Relaxed point defects in Na3LiHf2S6 (C2/m)

Each is one defect in a periodic cell, named by the atoms that it adds and removes. Nearby atoms may have rearranged, and its site needn't be the most stable one. Unless it was free, the lattice is the bulk crystal's, which may come from another functional.

Sb in place of one Hf atom (Hf7Li4Na12S24Sb, charge -1), loosely relaxed in r2SCAN:
48
Lattice="-5.3911 -5.6995 6.3869 -5.3911 5.6995 6.3869 -7.8339 -5.6995 -6.4094" pbc="T T T"
Na -8.889 -3.901 -3.226
S -11.006 -7.762 -1.499
S -7.451 -5.688 -1.499
S -7.821 -2.059 -1.455
S -4.523 -3.656 -1.438
S -11.133 -3.635 -1.446
Na -9.934 -5.687 -0.009
Hf -6.614 -3.779 -0.007
Hf -9.915 -1.904 -0.012
Hf -3.34 -1.908 -0.007
Na -6.625 -0.014 -0.006
S -8.72 -7.722 1.425
S -8.713 -3.645 1.42
S -5.428 -2.056 1.443
S -12.007 -1.976 1.409
S -11.933 -9.459 1.478
S -12.385 -5.576 1.515
S -9.025 -0.016 1.467
S -2.515 0.001 1.505
Li -11.002 0.036 3.077
Na -10.979 -7.477 3.173
Li -14.283 -5.663 3.154
Na -10.944 -3.859 3.182
Na -4.364 -3.899 3.215
Na -14.215 -1.783 3.158
Na -7.651 -1.779 3.211
Li -4.335 0.019 3.243
Na -7.682 1.843 3.184
Li -7.648 -5.666 3.277
S -16.125 -5.691 4.868
S -9.612 -5.708 4.913
S -6.699 -3.763 4.899
S -13.183 -3.659 4.943
S -6.252 0.131 4.857
S -9.918 -2.025 4.953
S -6.635 3.726 4.964
Na -5.404 -5.666 6.396
Hf -15.309 -3.757 6.369
Hf -8.707 -3.756 6.388
Hf -12.015 -1.937 6.377
Sb -5.414 -1.925 6.387
Na -8.696 0.011 6.397
Hf -5.404 1.956 6.39
S -10.838 -3.654 7.808
S -7.501 2.074 7.826
S -7.631 -2.064 7.875
S -11.185 0 7.872
Na -9.805 -1.791 9.606

Sb in place of one Hf atom (Hf7Li4Na12S24Sb, atomic moments summing to 0.6 μB), relaxed in r2SCAN:
48
Lattice="-5.3911 -5.6995 6.3869 -5.3911 5.6995 6.3869 -7.8339 -5.6995 -6.4094" pbc="T T T"
Na -8.874 -3.912 -3.224
S -11.071 -7.756 -1.484
S -7.447 -5.689 -1.505
S -4.517 -3.652 -1.451
S -11.126 -3.628 -1.466
S -7.818 -2.039 -1.463
Na -9.931 -5.692 -0.037
Hf -6.615 -3.764 -0.018
Hf -9.92 -1.923 -0.03
Hf -3.309 -1.924 -0.012
S -11.996 -9.382 1.406
S -8.707 -7.725 1.419
S -8.712 -3.65 1.414
S -12.008 -2.032 1.411
S -5.41 -2.036 1.417
S -12.386 -5.638 1.476
S -9.092 0.002 1.48
S -2.493 0.004 1.477
Li -7.745 -5.782 3.041
Na -14.234 -1.769 3.147
Na -10.975 -7.495 3.162
Li -14.267 -5.79 3.161
Na -10.95 -3.895 3.183
Na -4.354 -3.908 3.187
Na -7.642 -1.788 3.183
Li -4.368 -0.021 3.16
Na -7.673 1.808 3.167
Li -10.839 -0.132 3.357
S -16.12 -5.699 4.864
S -9.534 -5.696 4.869
S -6.632 -3.688 4.932
S -13.199 -3.636 4.934
S -9.909 -2.023 4.927
S -6.232 0.064 4.863
S -6.611 3.673 4.93
Na -12.006 -5.698 6.362
Na -5.387 -5.694 6.371
Hf -15.282 -3.786 6.358
Hf -8.727 -3.789 6.376
Hf -12.006 -1.911 6.37
Sb -5.384 -1.923 6.375
Na -8.68 0.012 6.383
Hf -5.395 1.97 6.375
S -10.809 -3.641 7.805
S -7.541 -2.055 7.826
S -7.495 2.074 7.812
S -11.167 0.012 7.855
Na -9.778 -1.772 9.585

As in place of one S atom (AsHf8Li4Na12S23, charge +1), loosely relaxed in r2SCAN:
48
Lattice="-5.3911 -5.6995 6.3869 -5.3911 5.6995 6.3869 -7.8339 -5.6995 -6.4094" pbc="T T T"
Na -8.812 -3.845 -3.23
As -7.131 -5.756 -1.626
S -11.131 -7.746 -1.475
S -11.094 -3.729 -1.482
S -4.477 -3.567 -1.389
S -7.785 -2.105 -1.411
Hf -9.892 -1.974 -0.053
Na -9.938 -5.727 0.048
Hf -3.287 -2.011 0.003
Na -6.583 -0.022 -0.004
Hf -6.552 -3.718 0.133
S -12.018 -2.067 1.342
S -12.035 -9.367 1.363
S -9.059 -0.021 1.404
S -8.808 -7.763 1.481
S -12.403 -5.712 1.463
S -8.708 -3.664 1.462
S -5.336 -1.998 1.514
S -2.311 -0.069 1.59
Li -11.155 -0.021 2.545
Li -14.316 -5.653 3.099
Na -11.001 -7.49 3.21
Na -4.336 -3.943 3.213
Na -10.984 -3.81 3.243
Na -14.2 -1.911 3.192
Na -7.687 -1.726 3.175
Na -7.699 1.756 3.21
Li -7.605 -5.582 3.327
Li -4.21 -0.163 3.413
S -10.586 -1.331 4.678
S -16.13 -5.732 4.849
S -6.69 -3.615 4.945
S -6.243 -0.011 4.883
S -6.595 3.633 4.937
S -9.506 -5.638 4.972
S -13.205 -3.706 4.996
Hf -15.305 -3.811 6.324
Hf -5.382 1.905 6.346
Hf -5.398 -1.91 6.379
Na -8.778 -0.012 6.382
Hf -8.52 -4.021 6.613
Hf -12.128 -1.967 6.573
S -10.707 -3.643 7.743
S -7.52 -2.035 7.793
S -7.469 2.002 7.818
S -11.2 0 7.992
Na -9.727 -1.819 9.592
Na -10.741 -0.015 12.673

As in place of one S atom (AsHf8Li4Na12S23, charge +3), loosely relaxed in r2SCAN:
48
Lattice="-5.3911 -5.6995 6.3869 -5.3911 5.6995 6.3869 -7.8339 -5.6995 -6.4094" pbc="T T T"
Na -8.887 -3.855 -3.269
S -11.152 -7.681 -1.479
S -11.148 -3.719 -1.481
S -7.785 -2.296 -1.393
Hf -9.916 -1.972 -0.081
Na -10.053 -5.697 0.128
Hf -3.27 -1.883 0.094
Hf -6.605 -3.669 0.362
S -12.054 -9.342 1.32
S -12.055 -2.053 1.324
S -9.048 0.001 1.335
S -8.765 -7.703 1.505
S -12.492 -5.702 1.471
S -8.771 -3.687 1.515
S -5.4 -1.955 1.527
S -2.376 -0.029 1.511
Li -11.233 0.002 2.101
Li -14.518 -5.719 2.868
Na -14.28 -1.861 3.123
Na -11.05 -7.52 3.185
Na -11.061 -3.865 3.199
Na -7.782 -1.697 3.207
Na -7.771 1.699 3.193
Li -7.755 -5.69 3.265
Na -4.351 -3.896 3.267
Li -4.284 -0.013 3.423
As -11.484 0.06 4.566
S -16.061 -5.698 4.832
S -6.739 -3.6 4.931
S -10.143 -1.75 4.931
S -6.304 0.002 4.901
S -6.739 3.589 4.927
S -9.589 -5.694 4.992
S -13.173 -3.403 4.998
S -10.084 1.841 4.96
Na -12.068 -5.697 6.273
Hf -15.299 -3.723 6.309
Hf -5.435 -1.896 6.343
Hf -5.424 1.895 6.341
Hf -8.628 -3.894 6.52
Na -8.684 -0.005 6.488
Hf -11.984 -2.018 6.728
S -7.541 -2.067 7.833
S -7.535 2.056 7.834
S -10.788 -3.728 7.891
S -11.189 0.001 8.052
Na -9.746 -1.806 9.648
Na -10.795 -0.008 12.562

As in place of one S atom (AsHf8Li4Na12S23, atomic moments summing to 0.5 μB), loosely relaxed in r2SCAN:
48
Lattice="-5.3911 -5.6995 6.3869 -5.3911 5.6995 6.3869 -7.8339 -5.6995 -6.4094" pbc="T T T"
Na -8.872 -3.849 -3.257
As -7.314 -5.688 -1.607
S -11.118 -7.727 -1.473
S -11.118 -3.671 -1.48
S -4.523 -3.633 -1.401
S -7.803 -2.006 -1.433
Hf -9.91 -1.933 -0.064
Na -9.976 -5.692 0.03
Hf -3.317 -1.922 0.011
Na -6.603 0.008 0.015
Hf -6.588 -3.719 0.073
S -12.016 -9.347 1.374
S -8.724 -7.734 1.412
S -8.718 -3.652 1.412
S -12.021 -2.045 1.376
S -9.098 0.001 1.444
S -12.409 -5.699 1.458
S -5.378 -1.992 1.49
S -2.429 0.001 1.476
Li -11.236 -0.007 2.571
Na -14.268 -1.844 3.14
Na -10.96 -7.506 3.183
Na -10.957 -3.889 3.184
Na -4.335 -3.911 3.194
Na -7.707 -1.767 3.205
Li -4.34 0.027 3.151
Na -7.709 1.781 3.201
Li -14.204 -5.712 3.252
Li -7.579 -5.687 3.309
S -16.147 -5.69 4.862
S -9.53 -5.691 4.905
S -6.609 -3.64 4.927
S -6.227 0.009 4.884
S -6.611 3.648 4.93
S -13.192 -3.686 4.954
S -9.916 -2.06 4.988
Na -5.417 -5.696 6.333
Hf -15.292 -3.756 6.329
Hf -8.699 -3.77 6.401
Hf -5.409 -1.921 6.359
Na -8.731 0.006 6.39
Hf -5.406 1.927 6.362
Hf -11.989 -1.973 6.455
S -7.486 -2.023 7.808
S -7.485 2.038 7.807
S -10.762 -3.696 7.882
S -11.177 0.003 7.93
Na -9.722 -1.777 9.584

As in place of one S atom (AsHf8Li4Na12S23, charge +2, atomic moments summing to 0.5 μB), loosely relaxed in r2SCAN:
48
Lattice="-5.3911 -5.6995 6.3869 -5.3911 5.6995 6.3869 -7.8339 -5.6995 -6.4094" pbc="T T T"
Na -8.929 -4.04 -3.268
S -7.376 -5.734 -1.5
S -11.138 -7.706 -1.44
S -11.17 -3.596 -1.425
As -7.968 -2.298 -1.031
Na -9.905 -5.655 -0.042
Hf -6.197 -4.043 0
Hf -3.273 -1.902 -0.023
Hf -10.35 -1.66 0.016
Na -6.561 0.06 0.064
S -8.553 -3.361 0.895
S -8.694 -7.698 1.419
S -5.38 -2.078 1.358
S -12.023 -9.318 1.457
S -12.397 -5.691 1.498
S -12.168 -2.031 1.531
S -9.136 0.041 1.45
S -2.502 -0.021 1.48
Li -14.464 -5.421 2.933
Na -10.847 -7.486 3.147
Na -7.643 -1.782 3.134
Na -7.58 1.79 3.133
Na -11.037 -3.936 3.218
Na -4.394 -3.846 3.2
Na -14.341 -1.804 3.227
Li -10.962 -0.004 3.166
Li -4.329 0.019 3.226
Li -7.472 -5.981 3.451
S -16.248 -5.581 4.834
S -9.525 -5.711 4.868
S -13.228 -3.702 4.94
S -6.603 -3.636 4.935
S -9.899 -2.074 4.902
S -6.21 0.005 4.892
S -9.765 1.975 4.854
S -6.583 3.657 4.955
Hf -11.998 -2.025 6.34
Na -5.481 -5.644 6.424
Hf -8.688 -3.755 6.364
Hf -15.314 -3.665 6.407
Hf -5.404 -1.925 6.4
Na -8.603 -0.077 6.359
Hf -5.427 1.873 6.392
S -10.766 -3.657 7.816
S -7.512 2.034 7.814
S -7.474 -2.071 7.851
S -11.121 -0.117 7.947
Na -9.706 -1.823 9.572

As in place of one S atom (AsHf8Li4Na12S23, charge -1), loosely relaxed in r2SCAN:
48
Lattice="-5.3911 -5.6995 6.3869 -5.3911 5.6995 6.3869 -7.8339 -5.6995 -6.4094" pbc="T T T"
Na -7.838 -5.697 -6.395
Na -8.908 -3.97 -3.239
As -7.799 -1.979 -1.58
S -11.128 -7.731 -1.464
S -7.428 -5.718 -1.502
S -11.156 -3.668 -1.469
Hf -6.655 -3.688 -0.075
Hf -9.855 -1.936 -0.073
Na -9.905 -5.686 -0.028
Hf -13.197 -3.753 -0.004
Hf -3.326 -1.955 -0.005
Na -6.601 0.023 0.026
S -12.019 -9.337 1.405
S -8.708 -7.736 1.425
S -12.386 -5.702 1.443
S -8.707 -3.658 1.43
S -12.035 -2.054 1.418
S -5.393 -2.038 1.444
S -9.111 0.014 1.486
S -2.471 -0.014 1.486
Na -10.881 -7.497 3.151
Li -14.258 -5.807 3.228
Li -7.646 -5.679 3.171
Na -10.983 -3.919 3.178
Na -4.359 -3.913 3.177
Na -14.26 -1.809 3.178
Na -7.666 -1.789 3.185
Li -10.973 -0.004 3.171
Li -4.349 0.005 3.203
Na -7.639 1.79 3.182
S -16.2 -5.663 4.895
S -9.504 -5.692 4.894
S -6.593 -3.654 4.943
S -9.91 -2.064 4.949
S -6.239 0.002 4.895
S -9.857 2.018 4.944
S -13.213 -3.646 4.958
S -6.6 3.651 4.962
Hf -15.309 -3.781 6.364
Hf -8.684 -3.779 6.38
Hf -11.999 -1.895 6.397
Hf -5.397 -1.914 6.377
Na -8.707 -0.009 6.394
S -10.775 -3.657 7.818
S -7.499 -2.054 7.81
S -7.49 2.04 7.823
S -11.176 -0.018 7.871
Na -9.745 -1.781 9.583

C in place of one S atom (CHf8Li4Na12S23, charge -2), relaxed in r2SCAN:
48
Lattice="-5.3911 -5.6995 6.3869 -5.3911 5.6995 6.3869 -7.8339 -5.6995 -6.4094" pbc="T T T"
Na -8.766 -4.017 -3.127
S -11.123 -7.762 -1.468
S -11.121 -3.642 -1.471
S -7.842 -2.017 -1.478
C -7.334 -5.702 -1.284
Hf -6.74 -4.068 -0.215
Na -9.841 -5.697 -0.12
Hf -9.909 -1.934 -0.024
Hf -3.368 -1.942 0.043
Na -6.624 -0.007 -0.007
S -12.036 -9.342 1.386
S -8.748 -7.735 1.398
S -12.401 -5.704 1.437
S -8.743 -3.659 1.402
S -12.04 -2.055 1.385
S -5.371 -1.996 1.446
S -9.138 -0.005 1.49
S -2.405 -0.002 1.452
Li -4.538 0.002 2.812
Na -7.651 -1.803 3.142
Na -7.652 1.813 3.137
Na -10.97 -7.5 3.165
Li -7.657 -5.678 3.159
Na -10.97 -3.897 3.164
Na -4.357 -3.892 3.16
Li -14.164 -5.711 3.318
Na -14.157 -1.692 3.266
Li -10.979 0.001 3.706
S -16.162 -5.699 4.865
S -9.521 -5.699 4.886
S -13.228 -3.689 4.911
S -6.61 -3.643 4.927
S -9.904 -2.023 4.92
S -6.214 0.003 4.867
S -9.902 2.025 4.917
S -6.608 3.641 4.931
Hf -12.134 -1.638 6.173
Hf -5.394 -1.946 6.35
Na -5.391 -5.694 6.353
Hf -15.292 -3.768 6.367
Hf -8.757 -3.759 6.431
Na -8.682 0.007 6.399
Hf -5.39 1.944 6.352
S -10.757 -3.711 7.835
S -7.475 -2.066 7.824
S -7.472 2.069 7.826
S -11.151 -0.003 7.891
Na -9.751 -1.808 9.549

C in place of one S atom (CHf8Li4Na12S23), loosely relaxed in r2SCAN:
48
Lattice="-5.3911 -5.6995 6.3869 -5.3911 5.6995 6.3869 -7.8339 -5.6995 -6.4094" pbc="T T T"
Na -8.775 -3.715 -2.93
S -7.381 -5.748 -1.527
S -11.198 -3.64 -1.498
S -4.527 -3.558 -1.516
S -11.132 -7.741 -1.444
C -8.143 -2.637 -0.36
Na -9.889 -5.657 -0.082
Hf -10.045 -1.804 -0.074
Na -13.222 -11.369 0.008
Hf -13.2 -3.754 -0.03
Hf -6.456 -3.84 -0.015
Hf -3.317 -1.868 0.026
Na -6.743 -0.183 -0.012
S -8.667 -3.554 1.216
S -12.022 -9.318 1.444
S -8.69 -7.718 1.397
S -12.389 -5.687 1.481
S -12.075 -2.053 1.466
S -5.33 -2.035 1.484
S -2.444 0.023 1.489
S -9.142 0.06 1.491
Li -14.35 -5.253 2.962
Na -10.835 -7.412 3.071
Na -7.652 -1.799 3.143
Li -11.046 -0.016 3.072
Li -4.387 -0.011 3.136
Na -10.941 -3.878 3.174
Na -4.354 -3.913 3.196
Na -14.29 -1.766 3.203
Na -7.636 1.787 3.176
Li -7.472 -5.937 3.412
S -16.049 -5.662 4.768
S -9.53 -5.681 4.881
S -13.188 -3.692 4.943
S -6.59 -3.659 4.948
S -9.871 -2.043 4.941
S -6.24 -0.007 4.911
S -6.598 3.68 4.952
Hf -8.692 -3.758 6.407
Hf -15.281 -3.728 6.399
Hf -11.97 -1.932 6.352
Hf -5.409 -1.926 6.373
Na -8.688 0.012 6.357
S -10.809 -3.712 7.786
S -7.476 -2.05 7.839
S -7.502 2.053 7.796
S -11.168 -0.067 7.935
Na -9.739 -1.813 9.539

C in place of one S atom (CHf8Li4Na12S23, charge +2), loosely relaxed in r2SCAN:
48
Lattice="-5.3911 -5.6995 6.3869 -5.3911 5.6995 6.3869 -7.8339 -5.6995 -6.4094" pbc="T T T"
Na -8.848 -3.884 -3.225
S -11.11 -7.734 -1.481
S -7.433 -5.642 -1.502
S -11.064 -3.581 -1.442
Na -9.927 -5.702 -0.098
C -8.227 -2.799 -0.088
Hf -3.287 -1.846 -0.063
Hf -6.328 -3.967 0.015
Hf -10.183 -1.719 0.015
S -5.436 -2.023 1.315
S -11.989 -9.318 1.418
S -8.668 -7.693 1.397
S -8.671 -3.601 1.364
S -9.059 0.021 1.433
S -2.49 0.032 1.435
S -12.384 -5.666 1.456
S -12.122 -1.979 1.466
Li -14.521 -5.511 2.724
Na -10.834 -7.425 3.056
Li -4.333 0.22 3.133
Na -7.605 1.8 3.138
Na -11.059 -3.865 3.185
Na -4.369 -3.849 3.174
Na -14.325 -1.747 3.17
Na -7.576 -1.682 3.197
Li -10.941 -0.025 3.188
Li -7.52 -6.056 3.263
S -16.065 -5.655 4.798
S -9.513 -5.663 4.809
S -9.88 2.079 4.842
S -13.203 -3.624 4.916
S -6.583 -3.605 4.907
S -9.891 -2.019 4.876
S -6.148 0.047 4.866
S -6.581 3.677 4.909
Na -12.02 -5.692 6.318
Hf -8.663 -3.733 6.321
Hf -11.965 -1.97 6.332
Na -8.629 -0.002 6.294
Na -5.429 -5.636 6.366
Hf -15.288 -3.675 6.366
Hf -5.369 -1.922 6.361
Hf -5.393 1.943 6.373
S -10.771 -3.653 7.766
S -7.46 -2.019 7.802
S -7.507 2.078 7.762
S -11.077 -0.083 7.913
Na -9.685 -1.812 9.552

C in place of one S atom (CHf8Li4Na12S23, charge +4), loosely relaxed in r2SCAN:
48
Lattice="-5.3911 -5.6995 6.3869 -5.3911 5.6995 6.3869 -7.8339 -5.6995 -6.4094" pbc="T T T"
Na -8.958 -3.851 -3.161
S -11.174 -3.653 -1.543
S -7.776 -2.075 -1.399
C -6.113 -4.468 -1.3
S -11.2 -7.902 -1.212
Hf -9.984 -1.906 -0.167
Na -9.975 -5.68 -0.054
Hf -3.238 -1.753 0.053
Hf -6.745 -3.409 0.464
S -12.456 -5.718 1.347
S -12.083 -2.033 1.304
S -9.171 0.057 1.361
S -2.352 0.056 1.44
S -8.898 -3.584 1.489
S -5.311 -1.802 1.571
Li -14.487 -5.692 2.774
Li -10.737 -0.857 2.91
Li -4.418 0.29 2.995
Na -7.668 1.808 2.988
Na -11.006 -7.393 3.092
Na -10.997 -4.024 3.102
Na -14.385 -1.824 3.064
Li -7.646 -5.878 3.214
Na -4.322 -3.867 3.186
Na -7.73 -1.687 3.18
S -12.409 -0.022 4.37
S -6.346 0.135 4.72
S -9.998 1.878 4.662
S -16.094 -5.676 4.751
S -13.068 -3.544 4.765
S -9.541 -5.732 4.861
S -6.576 -3.617 4.864
S -9.878 -2.094 4.902
S -6.693 3.637 4.856
Hf -14.982 -3.821 6.118
Hf -5.607 -1.631 6.101
Na -11.966 -5.648 6.289
Hf -8.625 -3.772 6.27
Hf -5.432 1.992 6.323
Hf -11.899 -1.953 6.43
Na -8.766 -0.001 6.362
S -14.103 -2.039 7.682
S -7.566 2.042 7.722
S -10.741 -3.621 7.773
S -7.42 -2.072 7.757
S -11.244 0.081 7.779
Na -9.746 -1.733 9.526
Na -10.757 0.013 12.592

C in place of one S atom (CHf8Li4Na12S23, charge -1, atomic moments summing to 0.5 μB), relaxed in r2SCAN:
48
Lattice="-5.3911 -5.6995 6.3869 -5.3911 5.6995 6.3869 -7.8339 -5.6995 -6.4094" pbc="T T T"
Na -8.792 -3.839 -3.18
S -11.124 -7.744 -1.461
S -7.464 -5.68 -1.541
S -11.089 -3.64 -1.458
C -7.9 -2.161 -1.232
Hf -6.749 -3.606 -0.137
Hf -9.717 -1.959 -0.108
Hf -3.308 -1.931 -0.064
Na -9.944 -5.698 -0.011
Hf -13.213 -3.715 0.045
S -12.003 -9.353 1.405
S -8.718 -7.737 1.414
S -12.028 -2.04 1.434
S -5.443 -2.006 1.355
S -9.047 -0.004 1.443
S -12.437 -5.704 1.519
S -8.724 -3.705 1.481
S -2.48 0.012 1.469
Li -7.774 -5.688 2.959
Li -11.053 -0.118 3.017
Na -11.012 -7.527 3.226
Na -10.982 -3.893 3.177
Na -4.358 -3.898 3.157
Na -14.277 -1.79 3.164
Na -7.642 -1.779 3.184
Li -4.341 0.136 3.176
Na -7.659 1.786 3.182
Li -14.054 -6.149 3.629
S -9.514 -5.683 4.846
S -16.142 -5.695 4.875
S -13.197 -3.644 4.943
S -9.9 -2.035 4.942
S -6.191 0.02 4.908
S -9.89 2.055 4.93
S -6.573 3.647 4.941
S -6.587 -3.628 4.95
Na -12.015 -5.702 6.315
Hf -15.294 -3.789 6.332
Na -18.596 -5.699 6.355
Hf -8.691 -3.78 6.372
Hf -5.391 -1.901 6.387
Hf -11.978 -1.847 6.406
Na -8.699 0.017 6.391
S -10.798 -3.662 7.797
S -7.488 -2.061 7.823
S -7.521 2.09 7.793
S -11.166 0.002 7.853
Na -9.748 -1.773 9.566

C in place of one S atom (CHf8Li4Na12S23, charge +1, atomic moments summing to 0.5 μB), loosely relaxed in r2SCAN:
48
Lattice="-5.3911 -5.6995 6.3869 -5.3911 5.6995 6.3869 -7.8339 -5.6995 -6.4094" pbc="T T T"
Na -8.844 -3.809 -3.07
S -7.404 -5.705 -1.502
S -4.508 -3.594 -1.499
S -11.135 -7.743 -1.444
S -11.151 -3.614 -1.448
C -8.176 -2.698 -0.265
Na -9.912 -5.673 -0.059
Hf -6.394 -3.912 0.03
Hf -13.223 -3.775 -0.021
Hf -3.296 -1.864 0.006
Hf -10.126 -1.776 -0.015
Na -6.693 -0.12 -0.03
S -8.656 -3.543 1.258
S -12.018 -9.333 1.443
S -8.691 -7.717 1.399
S -5.369 -2.047 1.44
S -12.398 -5.693 1.485
S -12.098 -2.034 1.486
S -9.119 0.032 1.477
S -2.469 0.024 1.487
Li -14.353 -5.244 2.982
Na -10.837 -7.436 3.077
Li -11.038 -0.001 3.094
Li -4.399 -0.013 3.117
Na -10.99 -3.889 3.191
Na -4.357 -3.905 3.198
Na -7.64 -1.758 3.194
Na -14.31 -1.748 3.204
Na -7.634 1.79 3.167
Li -7.464 -5.927 3.424
S -16.073 -5.663 4.799
S -9.53 -5.684 4.868
S -13.206 -3.681 4.926
S -6.592 -3.656 4.935
S -9.887 -2.049 4.929
S -6.215 0.007 4.905
S -6.596 3.664 4.944
Na -5.423 -5.671 6.409
Hf -8.682 -3.751 6.387
Hf -15.294 -3.71 6.399
Hf -11.978 -1.968 6.354
Hf -5.415 -1.934 6.384
Na -8.667 -0.009 6.369
S -10.802 -3.704 7.783
S -7.48 -2.053 7.832
S -7.501 2.062 7.805
S -11.148 -0.088 7.942
Na -9.717 -1.833 9.55

C in place of one S atom (CHf8Li4Na12S23, charge +3, atomic moments summing to 0.7 μB), relaxed in r2SCAN:
48
Lattice="-5.3911 -5.6995 6.3869 -5.3911 5.6995 6.3869 -7.8339 -5.6995 -6.4094" pbc="T T T"
Na -8.879 -3.931 -3.284
S -11.109 -7.744 -1.478
S -7.46 -5.609 -1.497
S -11.006 -3.57 -1.403
Na -9.935 -5.728 -0.103
Hf -3.273 -1.832 -0.076
Hf -13.194 -7.618 -0.041
Hf -6.258 -4.012 -0.017
Hf -10.241 -1.663 -0.006
C -8.359 -3.021 0.322
S -5.469 -2.036 1.271
S -11.99 -9.319 1.424
S -9.027 -0.012 1.406
S -2.501 0.034 1.424
S -12.382 -5.651 1.451
S -12.108 -1.952 1.457
S -8.697 -3.816 1.697
Li -14.536 -5.529 2.696
Na -10.828 -7.408 3.037
Li -4.352 0.207 3.083
Na -7.581 1.799 3.122
Na -11.139 -3.889 3.233
Na -4.368 -3.815 3.162
Na -14.344 -1.739 3.163
Na -7.56 -1.639 3.202
Li -10.922 0.029 3.181
Li -7.52 -6.075 3.312
S -9.515 -5.669 4.804
S -16.091 -5.628 4.773
S -6.122 0.051 4.846
S -9.853 2.071 4.804
S -13.222 -3.604 4.91
S -6.587 -3.582 4.893
S -9.898 -2.015 4.853
S -6.563 3.677 4.908
Na -11.987 -5.642 6.314
Na -5.442 -5.609 6.341
Hf -8.671 -3.723 6.302
Hf -11.964 -1.975 6.304
Na -8.594 -0.007 6.261
Hf -15.299 -3.671 6.375
Hf -5.405 1.912 6.353
S -7.5 2.088 7.745
S -10.769 -3.625 7.761
S -14.043 -1.998 7.781
S -7.464 -2.019 7.789
S -11.047 -0.053 7.889
Na -9.67 -1.82 9.558

V in place of one Hf atom (Hf7Li4Na12S24V, charge +1), loosely relaxed in r2SCAN:
48
Lattice="-5.3911 -5.6995 6.3869 -5.3911 5.6995 6.3869 -7.8339 -5.6995 -6.4094" pbc="T T T"
Na -8.878 -3.904 -3.181
S -7.434 -5.678 -1.506
S -11.12 -3.642 -1.469
S -4.515 -3.638 -1.458
S -7.831 -2.006 -1.454
S -11.251 -7.756 -1.373
Na -9.948 -5.699 -0.028
Hf -6.612 -3.724 -0.025
Hf -9.95 -1.93 0.001
Hf -3.299 -1.948 -0.018
V -13.216 -7.712 0.104
S -12.088 -9.206 1.357
S -8.711 -7.73 1.412
S -12.468 -5.795 1.394
S -8.707 -3.64 1.424
S -12.028 -2.083 1.425
S -5.398 -2.009 1.411
S -9.155 0.03 1.485
S -2.449 0.025 1.469
Li -7.783 -5.882 2.955
Na -10.959 -7.451 3.202
Li -14.248 -5.734 3.229
Na -10.955 -3.919 3.177
Na -4.366 -3.879 3.178
Na -14.281 -1.766 3.16
Na -7.622 -1.761 3.175
Li -4.367 0.003 3.172
Na -7.659 1.762 3.173
Li -10.839 -0.255 3.369
S -16.169 -5.67 4.886
S -9.455 -5.658 4.86
S -13.227 -3.637 4.924
S -9.898 -2.027 4.932
S -6.607 3.627 4.919
S -6.155 -0.07 4.95
S -6.521 -3.468 5.059
Hf -15.278 -3.755 6.318
Hf -5.402 1.903 6.335
Na -12.002 -5.673 6.386
Hf -8.697 -3.784 6.371
Hf -11.989 -1.879 6.376
Na -8.647 0.013 6.352
S -10.762 -3.613 7.815
S -7.369 -2.029 7.765
S -7.488 2.061 7.815
S -11.17 0.019 7.854
Na -9.738 -1.755 9.592
Na -10.787 -0.008 12.754

V in place of one Hf atom (Hf7Li4Na12S24V, charge -1, atomic moments summing to 1.8 μB), loosely relaxed in r2SCAN:
48
Lattice="-5.3911 -5.6995 6.3869 -5.3911 5.6995 6.3869 -7.8339 -5.6995 -6.4094" pbc="T T T"
Na -7.828 -5.684 -6.393
Na -8.86 -3.89 -3.246
S -7.446 -5.688 -1.505
S -11.123 -3.662 -1.465
S -11.179 -7.728 -1.429
S -4.511 -3.645 -1.448
S -7.824 -2.04 -1.447
V -13.188 -7.6 -0.031
Na -9.929 -5.699 -0.01
Hf -6.607 -3.763 -0.017
Hf -9.944 -1.918 -0.005
Hf -3.3 -1.909 -0.023
S -12.018 -9.338 1.408
S -8.718 -7.735 1.425
S -12.415 -5.737 1.435
S -8.709 -3.647 1.423
S -12.021 -2.056 1.415
S -5.407 -2.04 1.415
S -9.083 -0.006 1.478
S -2.486 0 1.493
Li -14.319 -5.814 3.081
Li -10.999 -0.025 3.121
Na -10.976 -7.486 3.171
Li -7.621 -5.709 3.235
Na -10.977 -3.916 3.178
Na -4.357 -3.893 3.198
Na -14.277 -1.787 3.17
Na -7.628 -1.793 3.209
Na -7.641 1.791 3.179
Li -4.319 -0.049 3.26
S -16.136 -5.688 4.871
S -9.51 -5.678 4.887
S -13.22 -3.634 4.941
S -9.905 -2.037 4.935
S -6.22 0.015 4.875
S -6.599 3.669 4.944
S -6.569 -3.628 4.981
Hf -5.404 1.853 6.35
Na -11.991 -5.68 6.37
Hf -15.369 -3.744 6.398
Hf -8.611 -3.707 6.394
Hf -12.007 -1.943 6.368
Na -8.665 -0.001 6.368
S -10.782 -3.622 7.808
S -7.464 -2.025 7.821
S -7.487 2.057 7.812
S -11.178 0.01 7.867
Na -9.722 -1.779 9.575

V in place of one Hf atom (Hf7Li4Na12S24V, charge -3), loosely relaxed in r2SCAN:
48
Lattice="-5.3911 -5.6995 6.3869 -5.3911 5.6995 6.3869 -7.8339 -5.6995 -6.4094" pbc="T T T"
Na -8.853 -3.859 -3.256
S -7.417 -5.699 -1.536
S -11.142 -7.658 -1.408
S -11.11 -3.722 -1.442
S -4.494 -3.64 -1.421
S -7.809 -2.059 -1.435
Na -9.878 -5.713 0.034
Hf -13.209 -4.129 -0.014
Hf -6.601 -3.78 -0.008
Hf -9.948 -1.903 0.017
Hf -3.236 -1.897 -0.028
S -12.024 -9.368 1.406
S -8.703 -3.64 1.415
S -12.015 -2.05 1.401
S -5.383 -2.057 1.412
S -9.058 0.001 1.46
S -2.468 0.001 1.542
S -12.279 -5.728 1.594
Li -11.164 0.011 2.823
Li -14.409 -5.753 2.87
Na -10.947 -7.533 3.181
Na -10.96 -3.901 3.187
Na -4.331 -3.847 3.234
Na -14.272 -1.828 3.168
Na -7.638 -1.824 3.191
Na -7.632 1.81 3.197
Li -4.157 -0.044 3.532
Li -7.407 -5.642 3.567
S -16.116 -5.709 4.83
S -6.312 -0.021 4.776
S -9.515 -5.693 4.911
S -6.557 -3.651 4.974
S -13.205 -3.631 4.961
S -9.885 -2.056 4.95
S -6.565 3.659 4.972
Na -18.597 -5.688 6.372
Na -11.983 -5.69 6.382
Hf -15.411 -3.727 6.371
Hf -8.573 -3.713 6.383
Hf -11.986 -1.935 6.382
V -5.4 -1.61 6.38
Na -8.705 -0.007 6.352
S -10.771 -3.628 7.802
S -14.087 -2.069 7.803
S -7.442 -1.955 7.793
S -7.481 1.983 7.815
S -11.169 0.01 7.909
Na -9.715 -1.825 9.593
